Relaxed structures from a DFT study of TiCl4 adsorbed on hydroxylated monoclinic HfO2(-111), with 2.3 terminal OH, 2.3 bridging OH and 2.3 H2O per nm²

They can include metastable forms and reference structures, such as a clean host or a free molecule. Learned potentials proposed many of the starting structures, and made any amorphous part.

A slab (Cl4H24Hf36O84Ti), relaxed in r2SCAN+rVV10 with the first 54 atoms held:
149
Lattice="11.8704 0 0 -4.9449 11.0328 0 0 0 32" pbc="T T F"
H 5.781 0.335 5.001
H 0.175 4.016 5.002
H 6.436 7.677 5
H 2.74 1.61 5.149
H 3.403 8.965 5.148
O 3.085 2.509 5.249
H 2.27 3.106 5.204
H 9.008 5.277 5.155
O -2.521 6.178 5.25
H 8.532 6.772 5.204
O 3.746 9.864 5.249
H 2.93 10.46 5.204
O 6.57 0.337 5.549
O 7.226 7.679 5.548
O 0.965 4.016 5.55
H 7.351 2.435 5.778
H 1.745 6.111 5.779
H -3.86 9.795 5.774
O 7.866 3.129 6.224
O 2.26 6.805 6.224
O -3.345 10.486 6.223
O 10.631 0.476 6.784
O 5.026 4.154 6.785
O -0.58 7.831 6.784
O 4.208 0.469 6.934
O -1.397 4.146 6.936
O 4.867 7.824 6.936
Hf 9.511 2.274 7.338
Hf 3.906 5.952 7.338
Hf -1.699 9.63 7.337
Hf 3.778 2.548 7.42
Hf -1.828 6.225 7.42
Hf 4.438 9.903 7.42
O 8.237 0.675 7.487
O 2.632 4.353 7.487
O -2.974 8.031 7.483
Hf 6.253 0.118 7.598
O 1.75 1.951 7.561
Hf 0.649 3.796 7.598
O 8.016 5.628 7.565
Hf 6.913 7.473 7.598
O 2.41 9.307 7.561
Hf 0.501 0.396 7.899
Hf 6.766 4.074 7.9
Hf 1.161 7.751 7.899
O 5.815 2.093 8.199
O 0.21 5.771 8.199
O 6.476 9.449 8.198
O -0.583 2.231 8.48
O 5.682 5.909 8.48
O 0.077 9.586 8.479
O 8.479 3.11 8.806
O 2.873 6.789 8.806
O -2.731 10.466 8.805
O 3.74 2.855 9.453
O -1.865 6.537 9.46
O 4.403 10.205 9.452
O 6.625 0.149 9.834
O 1.018 3.854 9.84
O 7.275 7.518 9.847
O 0.205 0.298 10.021
O 6.465 3.979 10.024
O 0.868 7.644 10.024
Hf 5.475 1.984 10.338
Hf -0.153 5.677 10.353
Hf 6.127 9.352 10.356
O 4.21 0.409 10.58
Hf -0.267 2.3 10.618
O -1.407 4.093 10.566
O 4.861 7.767 10.594
Hf 0.395 9.642 10.62
Hf 5.994 5.985 10.662
O 9.657 1.684 10.841
Hf 8.504 3.497 10.804
O 4.039 5.36 10.849
Hf 2.917 7.165 10.82
O -1.56 9.036 10.82
Hf -2.698 10.848 10.803
Hf 8.398 0.099 11.029
Hf 2.786 3.772 11.03
Hf -2.822 7.461 11.045
O 1.774 1.819 11.384
O 8.02 5.494 11.394
O 2.439 9.143 11.409
O 7.235 1.945 11.547
O 1.617 5.628 11.598
O -3.971 9.298 11.561
O 4.508 2.889 11.911
O -1.101 6.57 11.95
O 5.157 10.238 11.928
O -0.207 2.751 12.618
O 0.422 9.998 12.625
O 6.006 6.381 12.691
O 8.846 3.555 12.919
O -2.35 10.921 12.919
O 3.26 7.204 13.021
O 8.041 0.027 13.154
O 2.475 3.698 13.193
O -3.176 7.373 13.189
Hf 1.488 1.713 13.509
Hf 7.733 5.386 13.52
Hf 2.145 9.068 13.533
O 0.208 0.183 13.63
Hf 7.614 1.973 13.777
O 6.507 3.782 13.829
Hf 1.945 5.669 13.76
Hf -3.58 9.377 13.782
O 5.63 1.369 13.859
Hf 4.519 3.11 13.92
O 0.881 7.501 13.887
O 0.031 5.111 14.014
Hf -1.156 6.92 13.979
O 6.322 8.832 14.037
Hf 5.144 10.652 13.951
Hf -1.276 3.519 14.096
Hf -0.612 10.827 14.108
Hf 5.042 7.321 14.251
O 9.634 1.661 14.447
O -1.541 8.956 14.387
O 4.111 5.216 14.492
O 3.234 1.605 14.624
O 9.488 5.285 14.62
O 3.897 9.091 14.581
O 6.747 6.327 15.132
O 0.345 2.561 15.184
O 1.058 10.013 15.184
H 4.175 5.197 15.462
H 1.577 10.679 15.665
O 7.281 1.724 15.825
O 1.961 5.556 15.849
O -3.636 9.924 15.764
H 0.803 3.069 15.866
O 5.177 3.171 16.101
H 6.759 6.058 16.054
H 6.796 10.407 16.124
O 5.875 10.836 16.071
H 11.003 0.75 16.165
H 6.015 2.604 16.189
O -0.948 7.048 16.217
H 8.053 1.725 16.398
H -3.048 9.501 16.393
H -0.311 7.7 16.553
H -0.797 6.246 16.756
Cl 4.402 7.043 16.841
H 4.626 3.083 16.891
Ti 2.136 5.844 17.509
Cl 0.148 4.768 18.068
Cl 1.454 7.897 18.158
Cl 3.426 4.295 18.542

A slab (Cl4H24Hf36O84Ti), relaxed in r2SCAN+rVV10 with the first 54 atoms held:
149
Lattice="11.8704 0 0 -4.9449 11.0328 0 0 0 32" pbc="T T F"
H 5.781 0.335 5.001
H 0.175 4.016 5.002
H 6.436 7.677 5
H 2.74 1.61 5.149
H 3.403 8.965 5.148
O 3.085 2.509 5.249
H 2.27 3.106 5.204
H 9.008 5.277 5.155
O -2.521 6.178 5.25
H 8.532 6.772 5.204
O 3.746 9.864 5.249
H 2.93 10.46 5.204
O 6.57 0.337 5.549
O 7.226 7.679 5.548
O 0.965 4.016 5.55
H 7.351 2.435 5.778
H 1.745 6.111 5.779
H -3.86 9.795 5.774
O 7.866 3.129 6.224
O 2.26 6.805 6.224
O -3.345 10.486 6.223
O 10.631 0.476 6.784
O 5.026 4.154 6.785
O -0.58 7.831 6.784
O 4.208 0.469 6.934
O -1.397 4.146 6.936
O 4.867 7.824 6.936
Hf 9.511 2.274 7.338
Hf 3.906 5.952 7.338
Hf -1.699 9.63 7.337
Hf 3.778 2.548 7.42
Hf -1.828 6.225 7.42
Hf 4.438 9.903 7.42
O 8.237 0.675 7.487
O 2.632 4.353 7.487
O -2.974 8.031 7.483
Hf 6.253 0.118 7.598
O 1.75 1.951 7.561
Hf 0.649 3.796 7.598
O 8.016 5.628 7.565
Hf 6.913 7.473 7.598
O 2.41 9.307 7.561
Hf 0.501 0.396 7.899
Hf 6.766 4.074 7.9
Hf 1.161 7.751 7.899
O 5.815 2.093 8.199
O 0.21 5.771 8.199
O 6.476 9.449 8.198
O -0.583 2.231 8.48
O 5.682 5.909 8.48
O 0.077 9.586 8.479
O 8.479 3.11 8.806
O 2.873 6.789 8.806
O -2.731 10.466 8.805
O 3.755 2.867 9.448
O -1.872 6.524 9.465
O 4.41 10.228 9.453
O 6.627 0.174 9.847
O 1.012 3.86 9.841
O 7.284 7.517 9.837
O 0.195 0.284 10.03
O 6.473 3.978 10.018
O 0.861 7.647 10.02
Hf 5.471 2 10.357
Hf -0.153 5.678 10.357
Hf 6.127 9.346 10.353
O 4.855 7.763 10.538
O 4.204 0.416 10.56
Hf -0.259 2.298 10.649
O -1.4 4.089 10.59
Hf 5.994 5.975 10.61
Hf 0.388 9.658 10.62
Hf 8.523 3.504 10.821
O 4.039 5.371 10.847
Hf 2.907 7.186 10.798
O -1.561 9.03 10.814
Hf -2.7 10.841 10.798
O 9.665 1.685 10.886
Hf 8.394 0.097 11.038
Hf 2.79 3.774 11.02
Hf -2.818 7.452 11.054
O 1.786 1.815 11.34
O 8.013 5.49 11.405
O 2.416 9.171 11.38
O 7.26 1.975 11.571
O 1.613 5.633 11.594
O -3.967 9.271 11.58
O 4.499 2.899 11.921
O 5.106 10.147 11.938
O -1.096 6.584 11.958
O 6.03 6.432 12.622
O 0.417 10.037 12.629
O -0.194 2.716 12.658
O 3.208 7.253 12.92
O -2.313 10.916 12.892
O 8.905 3.682 13.04
O 8.022 0.013 13.176
O 2.432 3.69 13.154
O -3.164 7.352 13.221
O 0.173 0.132 13.464
Hf 1.525 1.659 13.474
Hf 7.699 5.428 13.536
Hf 2.143 9.096 13.515
O 6.475 3.849 13.704
Hf 1.966 5.659 13.713
Hf 7.611 2.006 13.785
Hf -3.596 9.39 13.78
O 5.644 1.437 13.925
O 0.892 7.513 13.881
Hf 5.16 10.607 13.947
Hf 4.468 3.257 13.952
O -0.035 5.116 14.024
Hf -1.112 6.99 13.992
Hf 4.971 7.224 14.106
Hf -0.603 10.897 14.119
Hf -1.217 3.453 14.209
O 6.36 8.788 14.161
O 9.649 1.592 14.358
O -1.535 8.972 14.416
O 3.932 5.354 14.461
O 3.274 1.666 14.582
O 3.887 8.997 14.613
O 9.349 5.431 14.947
O 0.51 2.478 15.08
O 6.483 6.207 15.166
O 1.063 10.03 15.19
O -3.462 10.505 15.552
H 1.586 10.691 15.669
O 7.335 1.927 15.825
H 6.97 6.721 15.837
O 1.672 5.557 15.941
H 0.866 2.651 15.953
H 6.928 10.715 15.994
H 6 2.752 16.141
O 5.169 3.334 16.078
O 5.917 10.843 16.052
H 0.792 5.922 16.222
O -0.726 6.738 16.153
H 10.733 0.736 16.298
H 5.504 4.227 16.257
H -2.959 10.081 16.255
H 8.066 2.112 16.424
H 2.347 5.729 16.603
H -0.541 7.537 16.66
Cl -1.403 3.49 16.851
Ti -2.362 5.727 16.891
Cl -3.458 7.788 16.904
Cl 7.614 4.755 17.689
Cl -1.348 6.036 18.892

A slab (Cl4H24Hf36O84Ti), relaxed in r2SCAN+rVV10 with the first 54 atoms held:
149
Lattice="11.8704 0 0 -4.9449 11.0328 0 0 0 32" pbc="T T F"
H 5.781 0.335 5.001
H 0.175 4.016 5.002
H 6.436 7.677 5
H 2.74 1.61 5.149
H 3.403 8.965 5.148
O 3.085 2.509 5.249
H 2.27 3.106 5.204
H 9.008 5.277 5.155
O -2.521 6.178 5.25
H 8.532 6.772 5.204
O 3.746 9.864 5.249
H 2.93 10.46 5.204
O 6.57 0.337 5.549
O 7.226 7.679 5.548
O 0.965 4.016 5.55
H 7.351 2.435 5.778
H 1.745 6.111 5.779
H -3.86 9.795 5.774
O 7.866 3.129 6.224
O 2.26 6.805 6.224
O -3.345 10.486 6.223
O 10.631 0.476 6.784
O 5.026 4.154 6.785
O -0.58 7.831 6.784
O 4.208 0.469 6.934
O -1.397 4.146 6.936
O 4.867 7.824 6.936
Hf 9.511 2.274 7.338
Hf 3.906 5.952 7.338
Hf -1.699 9.63 7.337
Hf 3.778 2.548 7.42
Hf -1.828 6.225 7.42
Hf 4.438 9.903 7.42
O 8.237 0.675 7.487
O 2.632 4.353 7.487
O -2.974 8.031 7.483
Hf 6.253 0.118 7.598
O 1.75 1.951 7.561
Hf 0.649 3.796 7.598
O 8.016 5.628 7.565
Hf 6.913 7.473 7.598
O 2.41 9.307 7.561
Hf 0.501 0.396 7.899
Hf 6.766 4.074 7.9
Hf 1.161 7.751 7.899
O 5.815 2.093 8.199
O 0.21 5.771 8.199
O 6.476 9.449 8.198
O -0.583 2.231 8.48
O 5.682 5.909 8.48
O 0.077 9.586 8.479
O 8.479 3.11 8.806
O 2.873 6.789 8.806
O -2.731 10.466 8.805
O 3.744 2.834 9.464
O -1.87 6.515 9.452
O 4.39 10.189 9.456
O 1.009 3.843 9.837
O 7.27 7.508 9.83
O 6.62 0.173 9.856
O 0.193 0.291 10.018
O 6.472 3.958 10.023
O 0.861 7.648 10.022
Hf -0.131 5.668 10.344
Hf 6.12 9.345 10.35
Hf 5.458 1.996 10.359
O 4.211 0.412 10.619
Hf -0.276 2.294 10.639
O -1.402 4.097 10.606
Hf 5.996 5.96 10.622
O 4.87 7.759 10.629
Hf 0.389 9.652 10.65
O 9.628 1.683 10.812
Hf 8.521 3.495 10.816
O 4.038 5.348 10.791
Hf 2.902 7.144 10.81
O -1.562 9.039 10.807
Hf -2.701 10.842 10.8
Hf 8.396 0.089 11.034
Hf 2.779 3.782 11.037
Hf -2.832 7.46 11.012
O 1.768 1.807 11.352
O 8.026 5.474 11.392
O 2.437 9.142 11.387
O -3.973 9.296 11.537
O 7.228 1.95 11.626
O 1.619 5.616 11.57
O -1.085 6.632 11.912
O 5.171 10.28 11.917
O 4.547 2.923 11.961
O -0.285 2.619 12.649
O 5.98 6.245 12.645
O 0.443 9.995 12.681
O 3.201 7.19 12.949
O -2.355 10.9 12.937
O 8.835 3.561 12.982
O 2.427 3.68 13.135
O -3.215 7.333 13.122
O 3.093 11.013 13.179
Hf 1.467 1.686 13.469
Hf 7.731 5.38 13.54
Hf 2.164 9.004 13.494
Hf 7.591 1.955 13.746
O 0.237 0.099 13.782
O -0.03 5.072 13.848
Hf -3.617 9.299 13.76
Hf 1.959 5.59 13.858
Hf -1.137 6.91 13.886
O 6.265 8.737 13.853
Hf 5.147 10.559 13.947
Hf 4.47 3.247 13.978
O 6.517 3.782 14.024
O 0.901 7.442 13.98
O 5.662 1.371 14.072
Hf 4.984 7.159 14.115
Hf -1.26 3.502 14.221
Hf -0.662 10.862 14.169
O -1.565 8.923 14.304
O 9.59 1.604 14.512
O 3.227 1.673 14.537
O 4.02 5.281 14.478
O -2.404 5.396 14.633
O 3.909 8.98 14.581
O 0.473 2.518 15.117
O 6.668 6.371 15.186
O 1.141 9.845 15.235
H 1.029 3.2 15.559
H 7.18 7.086 15.607
O 1.624 4.875 15.793
O -3.914 9.035 15.794
O 7.55 1.718 16.052
O 5.87 10.604 16.111
H 11.209 0.451 16.21
H 8.483 1.516 16.235
H 6.657 9.971 16.16
O 4.733 3.108 16.276
O -1.005 4.142 16.433
H 2.377 4.943 16.389
H -3.13 9.08 16.355
H 7.026 1.055 16.536
H -0.076 4.49 16.46
H -1.564 4.928 16.524
H 4.523 2.213 16.59
H 5.62 3.329 16.587
Ti 0.843 9.194 16.816
Cl -1.124 10.807 16.777
Cl -0.753 7.483 16.885
Cl 2.529 7.733 17.094
Cl 1.694 10.665 18.322

A slab (Cl4H24Hf36O84Ti), relaxed in r2SCAN+rVV10 with the first 54 atoms held:
149
Lattice="11.8704 0 0 -4.9449 11.0328 0 0 0 32" pbc="T T F"
H 5.781 0.335 5.001
H 0.175 4.016 5.002
H 6.436 7.677 5
H 2.74 1.61 5.149
H 3.403 8.965 5.148
O 3.085 2.509 5.249
H 2.27 3.106 5.204
H 9.008 5.277 5.155
O -2.521 6.178 5.25
H 8.532 6.772 5.204
O 3.746 9.864 5.249
H 2.93 10.46 5.204
O 6.57 0.337 5.549
O 7.226 7.679 5.548
O 0.965 4.016 5.55
H 7.351 2.435 5.778
H 1.745 6.111 5.779
H -3.86 9.795 5.774
O 7.866 3.129 6.224
O 2.26 6.805 6.224
O -3.345 10.486 6.223
O 10.631 0.476 6.784
O 5.026 4.154 6.785
O -0.58 7.831 6.784
O 4.208 0.469 6.934
O -1.397 4.146 6.936
O 4.867 7.824 6.936
Hf 9.511 2.274 7.338
Hf 3.906 5.952 7.338
Hf -1.699 9.63 7.337
Hf 3.778 2.548 7.42
Hf -1.828 6.225 7.42
Hf 4.438 9.903 7.42
O 8.237 0.675 7.487
O 2.632 4.353 7.487
O -2.974 8.031 7.483
Hf 6.253 0.118 7.598
O 1.75 1.951 7.561
Hf 0.649 3.796 7.598
O 8.016 5.628 7.565
Hf 6.913 7.473 7.598
O 2.41 9.307 7.561
Hf 0.501 0.396 7.899
Hf 6.766 4.074 7.9
Hf 1.161 7.751 7.899
O 5.815 2.093 8.199
O 0.21 5.771 8.199
O 6.476 9.449 8.198
O -0.583 2.231 8.48
O 5.682 5.909 8.48
O 0.077 9.586 8.479
O 8.479 3.11 8.806
O 2.873 6.789 8.806
O -2.731 10.466 8.805
O 3.753 2.865 9.449
O -1.871 6.525 9.464
O 4.41 10.227 9.454
O 6.626 0.172 9.845
O 1.013 3.861 9.841
O 7.283 7.519 9.839
O 0.195 0.284 10.03
O 6.472 3.977 10.017
O 0.861 7.646 10.02
Hf 5.47 1.999 10.356
Hf -0.153 5.677 10.357
Hf 6.127 9.346 10.354
O 4.855 7.763 10.541
O 4.205 0.414 10.563
Hf -0.258 2.299 10.649
O -1.401 4.088 10.582
Hf 5.993 5.973 10.609
Hf 0.389 9.655 10.621
Hf 8.524 3.503 10.82
O 4.037 5.371 10.845
Hf 2.906 7.186 10.799
O -1.561 9.03 10.818
Hf -2.699 10.842 10.798
O 9.667 1.684 10.889
Hf 8.393 0.097 11.037
Hf 2.788 3.773 11.022
Hf -2.818 7.451 11.054
O 1.784 1.813 11.341
O 8.013 5.49 11.401
O 2.417 9.169 11.381
O 7.261 1.972 11.567
O 1.614 5.635 11.596
O -3.969 9.275 11.585
O 4.498 2.898 11.919
O 5.106 10.147 11.94
O -1.101 6.574 11.958
O 6.026 6.42 12.621
O 0.419 10.035 12.628
O -0.181 2.736 12.653
O 3.209 7.258 12.929
O -2.324 10.917 12.895
O 8.909 3.687 13.037
O 8.018 0.006 13.174
O 2.423 3.685 13.155
O -3.164 7.352 13.216
O 0.164 0.135 13.496
Hf 1.525 1.664 13.48
Hf 7.699 5.425 13.532
Hf 2.145 9.096 13.521
O 6.48 3.843 13.7
Hf 1.965 5.663 13.715
Hf 7.616 2.005 13.781
Hf -3.6 9.388 13.78
O 5.652 1.431 13.92
Hf 4.472 3.252 13.947
O 0.88 7.519 13.856
Hf 5.154 10.614 13.941
O -0.028 5.116 14.042
Hf -1.116 6.991 13.991
Hf 4.97 7.212 14.106
O 6.36 8.765 14.138
Hf -0.6 10.897 14.114
Hf -1.214 3.447 14.212
O 9.659 1.589 14.325
O 3.938 5.325 14.437
O -1.546 8.978 14.419
O 3.282 1.659 14.577
O 3.894 9.002 14.635
O 9.344 5.437 14.943
O 0.53 2.509 15.089
O 6.477 6.194 15.167
O 1.06 10.03 15.191
O -3.483 10.53 15.559
H 1.58 10.699 15.663
O 7.356 1.912 15.819
H 6.971 6.705 15.834
H 0.539 2.107 15.961
O 1.772 5.889 15.95
H 6.923 10.671 15.994
H 6.011 2.749 16.144
O 5.183 3.33 16.076
O 5.901 10.75 16.084
H 5.52 4.224 16.247
H 0.831 6.054 16.214
O -0.748 6.76 16.152
H -2.967 10.115 16.259
H 8.109 2.058 16.403
H 2.188 5.279 16.567
H 5.629 10.015 16.644
H -0.57 7.56 16.661
Cl -1.431 3.5 16.846
Ti -2.363 5.72 16.884
Cl -3.48 7.806 16.884
Cl 7.6 4.786 17.698
Cl -1.358 6.053 18.888

A slab (Cl4H24Hf36O84Ti), relaxed in r2SCAN+rVV10 with the first 54 atoms held:
149
Lattice="11.8704 0 0 -4.9449 11.0328 0 0 0 32" pbc="T T F"
H 5.781 0.335 5.001
H 0.175 4.016 5.002
H 6.436 7.677 5
H 2.74 1.61 5.149
H 3.403 8.965 5.148
O 3.085 2.509 5.249
H 2.27 3.106 5.204
H 9.008 5.277 5.155
O -2.521 6.178 5.25
H 8.532 6.772 5.204
O 3.746 9.864 5.249
H 2.93 10.46 5.204
O 6.57 0.337 5.549
O 7.226 7.679 5.548
O 0.965 4.016 5.55
H 7.351 2.435 5.778
H 1.745 6.111 5.779
H -3.86 9.795 5.774
O 7.866 3.129 6.224
O 2.26 6.805 6.224
O -3.345 10.486 6.223
O 10.631 0.476 6.784
O 5.026 4.154 6.785
O -0.58 7.831 6.784
O 4.208 0.469 6.934
O -1.397 4.146 6.936
O 4.867 7.824 6.936
Hf 9.511 2.274 7.338
Hf 3.906 5.952 7.338
Hf -1.699 9.63 7.337
Hf 3.778 2.548 7.42
Hf -1.828 6.225 7.42
Hf 4.438 9.903 7.42
O 8.237 0.675 7.487
O 2.632 4.353 7.487
O -2.974 8.031 7.483
Hf 6.253 0.118 7.598
O 1.75 1.951 7.561
Hf 0.649 3.796 7.598
O 8.016 5.628 7.565
Hf 6.913 7.473 7.598
O 2.41 9.307 7.561
Hf 0.501 0.396 7.899
Hf 6.766 4.074 7.9
Hf 1.161 7.751 7.899
O 5.815 2.093 8.199
O 0.21 5.771 8.199
O 6.476 9.449 8.198
O -0.583 2.231 8.48
O 5.682 5.909 8.48
O 0.077 9.586 8.479
O 8.479 3.11 8.806
O 2.873 6.789 8.806
O -2.731 10.466 8.805
O 3.742 2.849 9.452
O -1.865 6.533 9.453
O 4.4 10.213 9.46
O 6.614 0.162 9.847
O 1.02 3.827 9.834
O 7.284 7.532 9.84
O 0.209 0.288 10.024
O 6.47 3.975 10.021
O 0.859 7.656 10.024
Hf -0.13 5.661 10.338
Hf 5.467 1.996 10.356
Hf 6.113 9.354 10.353
O 4.2 0.412 10.595
Hf -0.265 2.286 10.62
O -1.395 4.087 10.581
Hf 5.998 5.978 10.618
O 4.858 7.771 10.567
Hf 0.389 9.662 10.661
O 9.65 1.681 10.821
Hf 8.512 3.492 10.803
O 4.052 5.362 10.839
Hf 2.899 7.175 10.804
O -1.567 9.037 10.848
Hf -2.688 10.843 10.819
Hf 8.388 0.106 11.045
Hf 2.793 3.776 11.029
Hf -2.818 7.45 11.03
O 1.779 1.788 11.408
O 8.04 5.496 11.385
O 2.415 9.171 11.394
O 1.63 5.622 11.547
O 7.239 1.943 11.561
O -3.988 9.306 11.598
O 4.498 2.885 11.928
O -1.097 6.567 11.911
O 5.164 10.248 11.95
O -0.238 2.642 12.625
O 6.058 6.426 12.619
O 0.401 10.055 12.691
O 8.859 3.564 12.919
O 3.241 7.231 12.919
O -2.346 10.881 13.02
O 8.034 0.017 13.189
O 2.436 3.704 13.154
O -3.13 7.374 13.194
Hf 1.485 1.712 13.533
Hf 7.753 5.39 13.51
Hf 2.128 9.062 13.52
O 6.475 3.859 13.637
Hf 7.63 2.02 13.784
Hf 2.01 5.65 13.778
O 0.902 7.458 13.83
Hf -3.66 9.346 13.759
O 0.221 0.145 13.888
O 0.025 5.047 13.859
Hf -1.085 6.787 13.921
O 5.66 1.476 14.032
Hf 4.483 3.295 13.951
O 6.296 8.788 14.013
Hf 5.109 10.597 13.979
Hf -1.272 3.47 14.108
Hf 4.989 7.196 14.097
Hf -0.564 10.997 14.25
O 9.67 1.601 14.387
O 4.03 5.337 14.448
O -1.494 8.893 14.492
O 3.237 1.735 14.58
O 9.499 5.282 14.624
O 3.883 8.962 14.62
O 1.143 10.006 15.131
O 0.399 2.658 15.183
O 6.612 6.241 15.185
H -1.428 8.875 15.462
H 0.917 3.327 15.663
O 7.566 2.549 15.769
O 1.676 5.397 15.825
O -3.644 9.233 15.849
H 7.069 6.75 15.867
H 6.129 3.036 16.128
O 5.21 3.47 16.075
O -0.429 6.847 16.102
H 1.159 9.744 16.055
H 5.4 4.415 16.171
H 0.407 6.281 16.192
O 5.316 10.726 16.217
H 8.152 2.12 16.396
H 2.448 5.398 16.398
H 10.899 0.344 16.553
H 5.466 9.923 16.756
Cl -1.202 10.722 16.84
H -0.978 6.769 16.894
Ti -3.47 9.52 17.509
Cl 6.414 8.444 18.069
Cl 0.793 0.541 18.155
Cl -2.177 7.97 18.54

A slab (H24Hf36O84), relaxed in r2SCAN+rVV10 with the first 54 atoms held:
144
Lattice="11.8704 0 0 -4.9449 11.0328 0 0 0 28" pbc="T T F"
H 5.781 0.335 5.001
H 0.175 4.016 5.002
H 6.436 7.677 5
H 2.74 1.61 5.149
H 3.403 8.965 5.148
O 3.085 2.509 5.249
H 2.27 3.106 5.204
H 9.008 5.277 5.155
O -2.521 6.178 5.25
H 8.532 6.772 5.204
O 3.746 9.864 5.249
H 2.93 10.46 5.204
O 6.57 0.337 5.549
O 0.965 4.016 5.55
O 7.226 7.679 5.548
H 7.351 2.435 5.778
H 1.745 6.111 5.779
H -3.86 9.795 5.774
O 7.866 3.129 6.224
O 2.26 6.805 6.224
O -3.345 10.486 6.223
O 10.631 0.476 6.784
O 5.026 4.154 6.785
O -0.58 7.831 6.784
O 4.208 0.469 6.934
O -1.397 4.146 6.936
O 4.867 7.824 6.936
Hf 9.511 2.274 7.338
Hf 3.906 5.952 7.338
Hf -1.699 9.63 7.337
Hf 3.778 2.548 7.42
Hf -1.828 6.225 7.42
Hf 4.438 9.903 7.42
O 8.237 0.675 7.487
O 2.632 4.353 7.487
O -2.974 8.031 7.483
Hf 6.253 0.118 7.598
O 1.75 1.951 7.561
Hf 0.649 3.796 7.598
O 8.016 5.628 7.565
Hf 6.913 7.473 7.598
O 2.41 9.307 7.561
Hf 0.501 0.396 7.899
Hf 6.766 4.074 7.9
Hf 1.161 7.751 7.899
O 5.815 2.093 8.199
O 0.21 5.771 8.199
O 6.476 9.449 8.198
O -0.583 2.231 8.48
O 5.682 5.909 8.48
O 0.077 9.586 8.479
O 8.479 3.11 8.806
O 2.873 6.789 8.806
O -2.731 10.466 8.805
O 3.741 2.854 9.46
O -1.866 6.536 9.462
O 4.405 10.214 9.459
O 6.622 0.163 9.841
O 1.015 3.843 9.837
O 7.284 7.52 9.839
O 0.205 0.293 10.024
O 6.472 3.973 10.022
O 0.864 7.649 10.022
Hf 5.462 1.995 10.36
Hf -0.145 5.675 10.359
Hf 6.125 9.348 10.361
O 4.205 0.416 10.601
Hf -0.261 2.294 10.618
O -1.403 4.092 10.587
Hf 6.001 5.976 10.615
O 4.862 7.767 10.573
Hf 0.395 9.649 10.62
O 9.653 1.679 10.84
Hf 8.511 3.489 10.807
O 4.047 5.364 10.828
Hf 2.906 7.166 10.81
O -1.563 9.042 10.822
Hf -2.703 10.844 10.809
Hf 8.397 0.093 11.04
Hf 2.787 3.784 11.04
Hf -2.819 7.461 11.05
O 1.776 1.811 11.392
O 8.034 5.487 11.396
O 2.429 9.161 11.395
O 7.233 1.942 11.574
O 1.628 5.619 11.573
O -3.974 9.296 11.576
O 4.52 2.933 11.942
O -1.099 6.593 11.946
O 5.151 10.219 11.95
O -0.228 2.698 12.617
O 6.046 6.389 12.622
O 0.419 10.005 12.632
O 8.821 3.56 12.935
O 3.246 7.231 12.941
O -2.36 10.918 12.944
O 8.044 0.004 13.19
O 2.439 3.682 13.188
O -3.182 7.364 13.212
Hf 1.482 1.712 13.521
Hf 7.756 5.396 13.525
Hf 2.15 9.06 13.524
O 0.196 0.17 13.695
Hf 7.595 1.971 13.787
Hf 2.002 5.653 13.804
Hf -3.594 9.365 13.813
O 5.61 1.406 13.881
O 6.507 3.818 13.917
O 0.02 5.094 13.934
O 0.91 7.498 13.856
Hf 4.483 3.237 13.968
Hf -1.126 6.905 13.978
Hf 5.141 10.594 13.982
Hf -1.273 3.517 14.084
Hf 5.007 7.195 14.105
O 6.322 8.781 14.054
Hf -0.609 10.857 14.1
O -1.542 8.943 14.44
O 9.627 1.646 14.466
O 4.039 5.308 14.468
O 9.491 5.299 14.632
O 3.888 8.989 14.636
O 3.227 1.648 14.65
O 0.365 2.637 15.197
O 6.603 6.263 15.199
O 1.048 10.013 15.205
H 0.881 3.332 15.642
H 1.574 10.716 15.627
H 6.311 5.518 15.74
O 7.257 1.68 15.845
O -3.652 9.916 15.804
O 1.694 5.407 15.858
O 5.855 10.8 16.118
H 10.966 0.72 16.182
H 5.994 2.53 16.177
O 5.128 3.077 16.178
H 0.382 6.332 16.2
O -0.43 6.93 16.159
H 6.79 10.389 16.155
H -0.083 7.828 16.258
H 8.042 1.709 16.399
H 2.497 5.438 16.387
H -3.068 9.462 16.415
H 4.479 2.546 16.653
